Relaxed structures from a DFT study of these cases:
- tricarbonyl(trimethylenemethane)ruthenium adsorbed on a full inhibitor layer of butylphosphonic acid (bound by BuPO3H2 → PC4H10O3* + ½ H2; 5.4 per nm²) on bare Cu(111)
- the reaction Ru(tmm)(CO)3 → Ru(tmm)(CO)2* + CO* (Ru(tmm)(CO)3 = tricarbonyl(trimethylenemethane)ruthenium) at a full inhibitor layer of butylphosphonic acid (bound by BuPO3H2 → PC4H10O3* + ½ H2; 5.4 per nm²) on bare Cu(111)
- the reaction Ru(tmm)(CO)3 → Ru(CO)3* + tmm* (Ru(tmm)(CO)3 = tricarbonyl(trimethylenemethane)ruthenium) at a full inhibitor layer of butylphosphonic acid (bound by BuPO3H2 → PC4H10O3* + ½ H2; 5.4 per nm²) on bare Cu(111)
- the reaction [C4H10O3P]* + Ru(tmm)(CO)3 → [C4H10O3P]Ru(tmm)(CO)2* + CO (Ru(tmm)(CO)3 = tricarbonyl(trimethylenemethane)ruthenium) at a full inhibitor layer of butylphosphonic acid (bound by BuPO3H2 → PC4H10O3* + ½ H2; 5.4 per nm²) on bare Cu(111)
- tricarbonyl(trimethylenemethane)ruthenium adsorbed on a full inhibitor layer of butylphosphonic acid (bound by BuPO3H2 → PC4H10O3* + ½ H2; 5.4 per nm²), less one molecule per cell, on bare Cu(111)
- the reaction [C4H10O3P]* + Ru(tmm)(CO)3 → [C4H10O3P]Ru(tmm)(CO)2* + CO (Ru(tmm)(CO)3 = tricarbonyl(trimethylenemethane)ruthenium) at a full inhibitor layer of butylphosphonic acid (bound by BuPO3H2 → PC4H10O3* + ½ H2; 5.4 per nm²), less one molecule per cell, on bare Cu(111)

They can include metastable forms and reference structures, such as a clean host or a free molecule. Learned potentials proposed many of the starting structures, and made any amorphous part.

A slab (C39Cu108H86O27P8Ru), relaxed in r2SCAN+rVV10 with the first 54 atoms held:
269
Lattice="13.0813 0 0 -6.5407 11.3288 0 0 0 32.5" pbc="T T F"
Cu 2.907 0 6
Cu 7.267 0 6
Cu 11.628 0 6
Cu 0.727 1.259 6
Cu 5.087 1.259 6
Cu 9.448 1.259 6
Cu -1.454 2.518 6
Cu 2.907 2.518 6
Cu 7.267 2.518 6
Cu 0.727 3.776 6
Cu 5.087 3.776 6
Cu 9.448 3.776 6
Cu -1.454 5.035 6
Cu 2.907 5.035 6
Cu 7.267 5.035 6
Cu -3.634 6.294 6
Cu 0.727 6.294 6
Cu 5.087 6.294 6
Cu -1.454 7.553 6
Cu 2.907 7.553 6
Cu 7.267 7.553 6
Cu -3.634 8.811 6
Cu 0.727 8.811 6
Cu 5.087 8.811 6
Cu -5.814 10.07 6
Cu -1.453 10.07 6
Cu 2.907 10.07 6
Cu 1.454 0 8.056
Cu 5.814 0 8.056
Cu 10.174 0 8.056
Cu -0.727 1.259 8.056
Cu 3.634 1.259 8.056
Cu 7.994 1.259 8.056
Cu 1.454 2.518 8.056
Cu 5.814 2.518 8.056
Cu 10.174 2.518 8.056
Cu -0.727 3.776 8.056
Cu 3.634 3.776 8.056
Cu 7.994 3.776 8.056
Cu -2.907 5.035 8.056
Cu 1.454 5.035 8.056
Cu 5.814 5.035 8.056
Cu -0.727 6.294 8.056
Cu 3.634 6.294 8.056
Cu 7.994 6.294 8.056
Cu -2.907 7.553 8.056
Cu 1.454 7.553 8.056
Cu 5.814 7.553 8.056
Cu -5.087 8.811 8.056
Cu -0.727 8.811 8.056
Cu 3.634 8.811 8.056
Cu -2.907 10.07 8.056
Cu 1.454 10.07 8.056
Cu 5.814 10.07 8.056
Cu 8.692 0 10.105
Cu 2.178 1.217 10.087
Cu 10.877 1.245 10.114
Cu -0.012 2.526 10.088
Cu 4.365 2.473 10.073
Cu 6.532 3.717 10.085
Cu 2.154 3.772 10.086
Cu 4.353 5.029 10.063
Cu 8.723 4.999 10.078
Cu -2.188 6.252 10.074
Cu 2.168 6.304 10.131
Cu 6.525 6.276 10.065
Cu 0.015 7.547 10.098
Cu 8.698 7.533 10.083
Cu 4.35 7.556 10.139
Cu -2.192 8.794 10.07
Cu 2.178 8.797 10.089
Cu 6.541 8.802 10.135
Cu 0 10.073 10.109
Cu 4.351 10.066 10.134
Cu -2.173 11.292 10.12
Cu 6.53 11.296 10.088
Cu 6.539 1.219 10.189
Cu 8.685 2.476 10.161
Cu 10.878 3.766 10.152
Cu -0.021 5.025 10.172
Cu -4.361 10.051 10.153
Cu 0.755 1.273 12.025
Cu 2.887 2.506 12.035
Cu 5.048 3.765 12.023
Cu 7.247 4.977 12.013
Cu -1.443 7.487 12.011
Cu 5.052 1.203 12.146
Cu -1.45 2.537 12.109
Cu 2.91 5.035 12.072
Cu 9.406 6.225 12.054
Cu 5.096 6.267 12.111
Cu 7.249 7.471 12.117
Cu -3.641 8.73 12.128
Cu 0.712 8.791 12.091
Cu -1.461 9.944 12.101
Cu 2.892 10.082 12.066
Cu 5.098 11.314 12.134
Cu 9.447 1.212 12.167
Cu 9.395 3.732 12.173
Cu 0.753 3.773 12.211
Cu 0.727 6.304 12.178
Cu 2.954 7.528 12.222
Cu 5.099 8.832 12.164
Cu -5.756 10.029 12.203
Cu -3.635 11.299 12.201
Cu 7.186 2.476 12.268
Cu -1.489 5.011 12.26
O 1.532 9.823 13.595
O -0.444 1.031 13.696
O -3.459 7.191 13.798
O 4.082 0.556 13.885
O 4.533 4.079 13.879
O 6.541 6.692 14.04
O 8.876 3.574 14.081
O 0.584 6.365 14.128
O 5.551 9.011 14.062
O -1.442 9.588 14.108
O 9.553 1.132 14.176
O 1.107 3.886 14.231
O -5.203 10.666 14.246
O 6.357 2.366 14.254
O -1.913 5.256 14.302
O 2.995 7.887 14.281
P 0.515 0.511 14.79
P 2.284 9.149 14.763
P -1.786 10.888 14.842
H 6.276 1.076 14.917
P 9.508 2.476 14.917
H 1.327 2.577 14.853
P 5.491 3.47 14.893
H -1.949 3.85 14.923
H 6.541 5.374 14.894
P -2.666 6.451 14.887
P 6.216 7.936 14.898
H 3.217 11.114 14.872
P 1.139 5.236 14.969
H 2.84 6.505 14.953
H -1.521 8.284 14.956
H -5.307 9.378 15.014
O 1.489 1.642 15.246
O 10.973 2.923 15.304
O 3.294 10.208 15.323
O 6.056 0.205 15.421
O 2.619 5.609 15.367
O 6.418 4.58 15.503
O 7.534 8.528 15.519
O -1.693 7.488 15.552
H 0.47 8.084 15.846
H 3.857 2.128 15.931
H 8.627 5.26 15.854
H -3.512 9.743 15.944
H 4.557 6.678 16.007
H 5.415 10.621 15.963
C 12.64 0.096 16.24
H 7.736 1.681 16.219
C 9.348 5.983 16.241
C 1.216 8.817 16.154
C 4.511 2.928 16.287
H -0.633 4.523 16.35
C 5.24 7.465 16.326
H 0.703 9.765 16.339
C -2.807 10.511 16.266
H 12.03 0.991 16.409
H 3.149 0.076 16.497
C 8.643 2.228 16.469
H 3.859 3.794 16.455
C 0.302 5.046 16.542
H 8.797 6.901 16.466
H 4.629 8.342 16.56
H 8.326 3.212 16.824
H 0.037 6.051 16.881
H 9.808 0.538 17.171
H -1.408 9.171 17.222
H 1.431 3.334 17.253
H -2.59 4.487 17.313
H 6.663 6.176 17.321
H 2.407 7.378 17.253
H -5.567 10.201 17.323
H 5.843 1.665 17.424
C 1.95 8.359 17.418
C -3.046 5.463 17.505
C -2.042 10.016 17.495
C -6.192 11.079 17.501
C 9.399 1.474 17.564
C 5.227 2.553 17.58
C 1.085 4.305 17.628
C 5.996 7.002 17.571
H 2.767 9.054 17.646
H 1.023 0.577 17.758
H -2.232 6.136 17.795
H 10.251 2.071 17.91
H 5.905 3.361 17.879
H 1.981 4.876 17.894
H -1.379 10.804 17.868
H 6.623 7.815 17.955
H 4.371 5.762 18.217
H -3.721 8.864 18.175
H 8.193 4.739 18.35
H 7.641 0.543 18.355
H 3.496 1.545 18.358
H 0.152 7.658 18.361
H 5.24 10.021 18.38
H -0.669 3.511 18.572
C 5.008 6.55 18.642
C 1.012 8.288 18.617
C -2.997 9.573 18.598
C 8.47 1.154 18.733
C 4.229 2.287 18.702
C 9.055 5.338 18.668
C 5.953 10.803 18.672
H 0.602 9.287 18.807
H 11.896 0.369 18.87
H 3.659 3.201 18.897
C 0.215 4.091 18.864
H 8.654 6.331 18.905
H 4.338 7.382 18.88
H -3.58 10.435 18.941
H 8.018 2.083 19.101
H -0.16 5.06 19.214
H -1.772 8.007 19.474
H 3.048 10.809 19.537
H 1.302 2.403 19.687
H 10.046 3.711 19.703
H 6.308 5.184 19.721
H 2.052 6.738 19.72
H 5.433 0.87 19.821
C -2.283 8.925 19.774
H 7.258 9.465 19.778
C 9.157 0.425 19.877
C 9.683 4.722 19.909
C 5.669 6.049 19.917
C 1.677 7.754 19.876
C 6.684 10.383 19.939
C 4.884 1.802 19.986
C 0.937 3.385 20.002
H 2.525 8.378 20.17
H -1.527 9.594 20.198
H 9.967 1.025 20.3
H 1.799 3.965 20.343
H -2.549 5.314 20.256
H -5.698 11.159 20.262
H 5.597 2.536 20.371
H 6.292 6.824 20.369
H -2.978 8.661 20.573
H 8.455 0.202 20.683
H 8.966 4.659 20.731
H 4.924 5.752 20.659
H 0.976 7.721 20.711
H 4.142 1.619 20.768
H 5.99 10.199 20.763
H 0.276 3.244 20.859
H 8.389 7.467 21.405
O -0.907 6.404 21.936
H -4.488 9.861 22.017
C 8.25 7.222 22.451
O 6.338 0.29 22.703
H 7.778 6.266 22.652
C -1.713 6.818 22.655
C -1.019 10.844 22.883
C -4.368 9.569 23.062
Cu -2.332 9.66 23.15
C 8.118 8.274 23.398
Ru -3.048 7.458 23.799
H -4.61 10.369 23.762
C 8.052 7.92 24.77
H 7.589 6.982 25.056
C -1.956 7.666 25.316
H 8.046 8.703 25.518
O -1.309 7.789 26.26

A slab (C32Cu108H80O24P8), relaxed in r2SCAN+rVV10 with the first 54 atoms held:
252
Lattice="13.0813 0 0 -6.5407 11.3288 0 0 0 27.5" pbc="T T F"
Cu 2.907 0 6
Cu 7.267 0 6
Cu 11.628 0 6
Cu 0.727 1.259 6
Cu 5.087 1.259 6
Cu 9.448 1.259 6
Cu -1.454 2.518 6
Cu 2.907 2.518 6
Cu 7.267 2.518 6
Cu 0.727 3.776 6
Cu 5.087 3.776 6
Cu 9.448 3.776 6
Cu -1.454 5.035 6
Cu 2.907 5.035 6
Cu 7.267 5.035 6
Cu -3.634 6.294 6
Cu 0.727 6.294 6
Cu 5.087 6.294 6
Cu -1.454 7.553 6
Cu 2.907 7.553 6
Cu 7.267 7.553 6
Cu -3.634 8.811 6
Cu 0.727 8.811 6
Cu 5.087 8.811 6
Cu -5.814 10.07 6
Cu -1.453 10.07 6
Cu 2.907 10.07 6
Cu 1.454 0 8.055
Cu 5.814 0 8.055
Cu 10.174 0 8.055
Cu -0.727 1.259 8.055
Cu 3.634 1.259 8.055
Cu 7.994 1.259 8.055
Cu 1.454 2.518 8.055
Cu 5.814 2.518 8.055
Cu 10.174 2.518 8.055
Cu -0.727 3.776 8.055
Cu 3.634 3.776 8.055
Cu 7.994 3.776 8.055
Cu -2.907 5.035 8.055
Cu 1.454 5.035 8.055
Cu 5.814 5.035 8.055
Cu -0.727 6.294 8.055
Cu 3.634 6.294 8.055
Cu 7.994 6.294 8.055
Cu -2.907 7.553 8.055
Cu 1.454 7.553 8.055
Cu 5.814 7.553 8.055
Cu -5.087 8.811 8.055
Cu -0.727 8.811 8.055
Cu 3.634 8.811 8.055
Cu -2.907 10.07 8.055
Cu 1.454 10.07 8.055
Cu 5.814 10.07 8.055
Cu 4.355 5.015 10.046
Cu 8.69 0.016 10.116
Cu 2.156 1.214 10.099
Cu 10.87 1.252 10.104
Cu -0.007 2.505 10.095
Cu 4.36 2.47 10.082
Cu 6.529 3.715 10.075
Cu 2.157 3.762 10.06
Cu 10.889 3.778 10.141
Cu 8.736 5.004 10.085
Cu -2.175 6.268 10.084
Cu 2.17 6.313 10.104
Cu 6.53 6.272 10.066
Cu 8.709 7.531 10.09
Cu 0.009 7.567 10.128
Cu 4.358 7.55 10.134
Cu -2.187 8.805 10.082
Cu 2.173 8.806 10.09
Cu 6.538 8.778 10.122
Cu -4.378 10.045 10.144
Cu 4.357 10.048 10.106
Cu 0.002 10.079 10.118
Cu -2.187 11.295 10.124
Cu 6.536 11.301 10.097
Cu 6.527 1.218 10.194
Cu 8.688 2.488 10.177
Cu -0.011 5.042 10.151
Cu 2.857 2.499 12.03
Cu 5.013 3.731 12.036
Cu 2.888 5.018 12.018
Cu 7.263 4.965 11.996
Cu 2.936 10.103 12.038
Cu 0.717 1.248 12.123
Cu -1.435 2.528 12.092
Cu 0.75 3.779 12.144
Cu 5.081 6.236 12.084
Cu 9.435 6.229 12.073
Cu 7.265 7.426 12.132
Cu -1.442 7.524 12.051
Cu -3.665 8.789 12.118
Cu 0.747 8.837 12.131
Cu -1.46 9.999 12.119
Cu 5.089 11.321 12.075
Cu 4.991 1.219 12.162
Cu 9.478 1.252 12.208
Cu 7.198 2.477 12.229
Cu 9.431 3.761 12.19
Cu -1.425 5.013 12.246
Cu 0.753 6.328 12.174
Cu 2.973 7.529 12.187
Cu 5.101 8.792 12.186
Cu 7.262 10.01 12.18
Cu -3.691 11.289 12.196
O 1.728 9.86 13.644
O -3.003 7.293 13.711
O 5.06 4.555 13.85
O -0.111 1.291 13.95
O 6.101 9.246 13.95
O 4.393 0.795 14.057
O -1.12 9.803 14.121
O 9.194 3.782 14.157
O 0.902 6.559 14.155
O 7.129 6.945 14.184
O 9.756 1.309 14.255
O 6.679 2.631 14.275
O 3.335 8.022 14.324
O 1.422 4.12 14.379
O -1.535 5.363 14.386
O -4.747 11.121 14.697
P 2.592 9.281 14.772
H 3.473 11.3 14.85
P 5.917 3.815 14.865
P -2.281 6.596 14.875
P 6.742 8.239 14.908
H -1.184 8.474 14.929
P -1.434 11.081 14.898
H 6.617 1.257 14.968
P 9.76 2.656 14.99
H 1.459 3.248 14.961
H -1.645 3.952 15.02
H 7.02 5.673 14.996
H 3.173 6.747 15.014
P 0.762 0.83 15.105
P 1.439 5.518 15.085
H -4.914 9.873 15.168
O 3.624 10.363 15.236
O 11.221 3.059 15.447
O 6.423 0.402 15.48
O 2.905 5.872 15.505
O -1.332 7.671 15.527
O 6.857 4.844 15.578
O -5.09 8.894 15.569
O 1.498 2.081 15.725
H 4.262 2.436 15.715
H 8.983 5.468 15.861
H 4.989 7.03 15.922
H 0.813 8.273 15.97
H -3.043 9.788 16.026
H 5.675 10.747 16.086
C 4.823 3.263 16.181
C -3.392 6.213 16.226
C 1.581 9.004 16.226
H 7.929 1.973 16.286
H 4.137 4.107 16.314
C 5.661 7.808 16.285
C -2.388 10.598 16.349
H -3.942 7.142 16.397
H 1.078 9.965 16.378
C 12.817 0.249 16.459
C 8.872 2.449 16.541
H -0.298 4.703 16.464
H 5.045 8.684 16.501
H 3.472 0.11 16.572
C 0.557 5.353 16.644
H 12.127 1.074 16.661
H 8.631 3.452 16.904
H 0.158 6.344 16.872
Cu 2.679 1.956 17.142
H 9.906 0.672 17.227
H 7.033 6.487 17.299
H 2.832 7.634 17.335
H 6.123 2.012 17.379
H -2.265 4.762 17.367
H -0.993 9.321 17.369
C 5.444 2.855 17.511
H 1.784 3.832 17.535
C -2.729 5.742 17.522
C 6.373 7.319 17.546
C 2.341 8.599 17.488
H -5.355 10.366 17.505
C 9.565 1.632 17.629
C -1.637 10.171 17.602
H 3.138 9.326 17.689
C -6.045 11.187 17.721
C 1.373 4.817 17.813
H -1.927 6.432 17.811
H 6.031 3.686 17.917
H 10.458 2.161 17.984
H 2.236 5.461 18.011
H 7.006 8.114 17.953
H -0.978 10.974 17.956
H 1.123 0.71 18.064
H 3.889 1.484 18.206
H 4.715 6.101 18.152
H 8.5 5.033 18.346
H -3.304 9.014 18.292
H 7.76 0.794 18.415
C 4.371 2.473 18.526
H 0.574 7.862 18.46
H 5.461 9.984 18.534
H 3.631 3.281 18.611
C 5.368 6.863 18.599
C 9.352 5.642 18.668
C 1.419 8.518 18.7
C -2.617 9.766 18.701
C 8.614 1.37 18.794
H -0.36 4.059 18.825
H 8.943 6.637 18.876
H 4.715 7.702 18.856
H 0.982 9.506 18.884
C 6.114 10.799 18.868
H -3.247 10.627 18.962
H 11.995 0.312 19.097
C 0.535 4.64 19.071
H 8.206 2.324 19.151
H 0.178 5.621 19.407
H 3.127 10.993 19.612
H 6.61 5.426 19.656
H -1.387 8.309 19.73
H 10.321 4.038 19.758
H 2.514 7.014 19.818
H 5.617 1.324 19.876
C 4.896 2.142 19.919
H 1.577 2.932 19.902
C 9.952 5.052 19.936
C 6.009 6.314 19.866
H 7.523 9.521 19.909
C 9.257 0.618 19.95
C 2.106 8.018 19.963
C -1.945 9.222 19.953
C 6.872 10.374 20.118
C 1.298 3.95 20.194
H 2.935 8.67 20.249
H 5.399 3.016 20.337
H -2.288 5.653 20.29
H 6.673 7.053 20.324
H 10.076 1.194 20.389
H 2.217 4.49 20.442
H -1.238 9.944 20.371
H -5.576 11.187 20.487
H 4.089 1.856 20.595
H 5.254 6.043 20.609
H 8.536 0.408 20.744
H 9.215 5.003 20.741
H -2.678 8.984 20.727
H 1.41 7.978 20.804
H 6.193 10.089 20.925
H 0.699 3.878 21.103

A slab (C39Cu108H86O27P8Ru, net moment 1 μB), relaxed in r2SCAN+rVV10 with the first 54 atoms held:
269
Lattice="13.0813 0 0 -6.5407 11.3288 0 0 0 32.5" pbc="T T F"
Cu 2.907 0 6
Cu 7.267 0 6
Cu 11.628 0 6
Cu 0.727 1.259 6
Cu 5.087 1.259 6
Cu 9.448 1.259 6
Cu -1.454 2.518 6
Cu 2.907 2.518 6
Cu 7.267 2.518 6
Cu 0.727 3.776 6
Cu 5.087 3.776 6
Cu 9.448 3.776 6
Cu -1.454 5.035 6
Cu 2.907 5.035 6
Cu 7.267 5.035 6
Cu -3.634 6.294 6
Cu 0.727 6.294 6
Cu 5.087 6.294 6
Cu -1.454 7.553 6
Cu 2.907 7.553 6
Cu 7.267 7.553 6
Cu -3.634 8.811 6
Cu 0.727 8.811 6
Cu 5.087 8.811 6
Cu -5.814 10.07 6
Cu -1.453 10.07 6
Cu 2.907 10.07 6
Cu 1.454 0 8.056
Cu 5.814 0 8.056
Cu 10.174 0 8.056
Cu -0.727 1.259 8.056
Cu 3.634 1.259 8.056
Cu 7.994 1.259 8.056
Cu 1.454 2.518 8.056
Cu 5.814 2.518 8.056
Cu 10.174 2.518 8.056
Cu -0.727 3.776 8.056
Cu 3.634 3.776 8.056
Cu 7.994 3.776 8.056
Cu -2.907 5.035 8.056
Cu 1.454 5.035 8.056
Cu 5.814 5.035 8.056
Cu -0.727 6.294 8.056
Cu 3.634 6.294 8.056
Cu 7.994 6.294 8.056
Cu -2.907 7.553 8.056
Cu 1.454 7.553 8.056
Cu 5.814 7.553 8.056
Cu -5.087 8.811 8.056
Cu -0.727 8.811 8.056
Cu 3.634 8.811 8.056
Cu -2.907 10.07 8.056
Cu 1.454 10.07 8.056
Cu 5.814 10.07 8.056
Cu 8.693 0.002 10.107
Cu 2.177 1.215 10.085
Cu 10.877 1.245 10.116
Cu -0.012 2.526 10.088
Cu 4.366 2.475 10.072
Cu 6.533 3.718 10.084
Cu 2.152 3.771 10.081
Cu 4.351 5.025 10.056
Cu 8.724 5 10.081
Cu -2.187 6.254 10.075
Cu 2.169 6.306 10.127
Cu 6.526 6.275 10.065
Cu 8.699 7.533 10.087
Cu 0.015 7.55 10.102
Cu 4.351 7.558 10.135
Cu -2.191 8.795 10.072
Cu 2.178 8.799 10.09
Cu 6.544 8.798 10.138
Cu 0.001 10.075 10.11
Cu 4.356 10.064 10.135
Cu -2.175 11.291 10.121
Cu 6.531 11.295 10.089
Cu 6.538 1.219 10.187
Cu 8.686 2.477 10.165
Cu 10.879 3.768 10.15
Cu -0.019 5.028 10.172
Cu -4.361 10.049 10.156
Cu 0.754 1.274 12.025
Cu 2.882 2.505 12.028
Cu 5.038 3.758 12.025
Cu 7.246 4.976 12.013
Cu -1.442 7.492 12.016
Cu 5.044 1.209 12.141
Cu -1.447 2.538 12.106
Cu 2.904 5.03 12.061
Cu 9.41 6.223 12.06
Cu 5.088 6.258 12.092
Cu 7.249 7.458 12.128
Cu -3.642 8.734 12.13
Cu 0.719 8.801 12.097
Cu -1.459 9.951 12.103
Cu 2.905 10.086 12.062
Cu 5.104 11.315 12.138
Cu 9.452 1.218 12.175
Cu 9.398 3.736 12.176
Cu 0.755 3.777 12.211
Cu 0.732 6.312 12.177
Cu 2.959 7.527 12.218
Cu 5.103 8.821 12.173
Cu -5.76 10.024 12.204
Cu -3.639 11.297 12.208
Cu 7.185 2.476 12.26
Cu -1.48 5.013 12.257
O 1.567 9.828 13.598
O -0.416 1.04 13.708
O -3.377 7.216 13.786
O 4.126 0.594 13.894
O 4.66 4.214 13.886
O 8.931 3.617 14.097
O 0.64 6.395 14.131
O 6.693 6.72 14.084
O 5.644 9.015 14.053
O -1.394 9.626 14.114
O 9.574 1.163 14.189
O 1.162 3.916 14.227
O 6.41 2.419 14.254
O -1.849 5.276 14.31
O 3.054 7.906 14.279
O -5.141 10.71 14.254
P 0.554 0.538 14.799
P 2.339 9.166 14.758
P -1.73 10.93 14.843
H 6.33 1.121 14.914
P 9.549 2.509 14.927
H 1.358 2.612 14.856
P 5.575 3.541 14.899
H -1.893 3.862 14.931
H 6.669 5.407 14.943
P -2.594 6.479 14.884
P 6.318 7.963 14.913
H 3.257 11.142 14.867
P 1.192 5.263 14.969
H 2.901 6.525 14.956
H -1.461 8.321 14.953
H -5.238 9.439 15.037
O 1.508 1.682 15.266
O 11.021 2.938 15.314
O 3.355 10.229 15.302
O 6.118 0.247 15.412
O 2.669 5.635 15.378
O 6.523 4.613 15.548
O -1.622 7.519 15.546
O 7.607 8.595 15.557
H 3.905 2.204 15.891
H 8.7 5.295 15.865
H 0.531 8.109 15.856
H 4.651 6.693 15.993
H -3.456 9.797 15.955
H 5.478 10.615 15.973
C 12.684 0.106 16.248
H 7.769 1.745 16.24
C 9.418 6.024 16.243
C 1.28 8.842 16.158
C 4.562 2.993 16.269
H -0.577 4.538 16.349
C 5.319 7.488 16.325
H 0.768 9.792 16.34
C -2.743 10.558 16.275
H 12.053 0.988 16.408
H 3.917 3.862 16.442
H 3.22 0.128 16.511
C 8.689 2.273 16.484
C 0.354 5.066 16.542
H 8.866 6.943 16.46
H 4.694 8.358 16.545
H 8.394 3.262 16.844
H 0.083 6.07 16.881
H 9.831 0.561 17.171
H -1.355 9.2 17.218
H 1.494 3.362 17.25
H -2.523 4.536 17.327
H 6.743 6.22 17.343
H 2.472 7.406 17.256
H -5.504 10.25 17.347
H 5.86 1.692 17.405
C 2.015 8.387 17.421
C -2.972 5.517 17.51
C -1.979 10.05 17.498
C -6.147 11.118 17.514
C 9.438 1.501 17.571
C 5.259 2.589 17.565
C 1.141 4.329 17.627
C 6.061 7.037 17.582
H 2.832 9.083 17.648
H 1.049 0.631 17.767
H -2.152 6.188 17.787
H 10.301 2.083 17.915
H 5.95 3.382 17.877
H 2.032 4.907 17.897
H -1.305 10.829 17.872
H 6.671 7.859 17.974
H 4.444 5.777 18.209
H -3.666 8.913 18.177
H 3.508 1.602 18.325
H 7.673 0.589 18.368
H 8.271 4.809 18.375
H 0.216 7.688 18.359
H 5.298 10.038 18.393
H -0.612 3.524 18.564
C 5.067 6.571 18.64
C 1.076 8.316 18.619
C -2.934 9.612 18.602
C 8.511 1.19 18.743
C 4.249 2.331 18.677
C 9.136 5.411 18.68
C 5.999 10.832 18.684
H 0.668 9.315 18.81
H 11.928 0.39 18.877
H 3.69 3.252 18.872
C 0.271 4.105 18.86
H 8.738 6.408 18.905
H 4.384 7.395 18.873
H -3.509 10.478 18.952
H 8.071 2.123 19.115
H -0.109 5.071 19.215
H -1.714 8.033 19.462
H 3.082 10.834 19.534
H 1.36 2.416 19.676
H 10.125 3.793 19.732
H 6.371 5.22 19.731
H 2.111 6.761 19.721
H 5.426 0.895 19.8
C -2.226 8.947 19.772
H 7.318 9.515 19.794
C 9.195 0.449 19.882
C 9.768 4.809 19.926
C 5.72 6.077 19.922
C 1.736 7.777 19.879
C 4.887 1.832 19.965
C 0.991 3.394 19.996
C 6.733 10.426 19.953
H 2.584 8.399 20.178
H -1.469 9.609 20.208
H 10.008 1.043 20.309
H 1.851 3.974 20.342
H -2.458 5.4 20.259
H -5.657 11.212 20.271
H 5.605 2.557 20.359
H 6.33 6.86 20.379
H -2.925 8.673 20.564
H 8.493 0.223 20.687
H 4.135 1.656 20.739
H 4.972 5.771 20.657
H 1.033 7.742 20.712
H 9.057 4.762 20.753
H 6.042 10.238 20.778
H 0.329 3.243 20.851
H 8.436 7.503 21.428
O -0.893 6.561 22.039
H -4.395 9.915 21.954
C 8.263 7.306 22.479
O 6.438 0.382 22.694
H 7.779 6.363 22.71
C -1.707 6.99 22.734
C -0.933 10.951 22.857
C -4.316 9.66 23.012
Cu -2.266 9.796 23.114
C 8.11 8.399 23.375
H -4.561 10.494 23.672
Ru -3.073 7.637 23.855
C 8 8.102 24.759
H 7.52 7.18 25.065
C -2.019 7.952 25.388
H -5.108 8.916 25.472
O -1.401 8.136 26.341
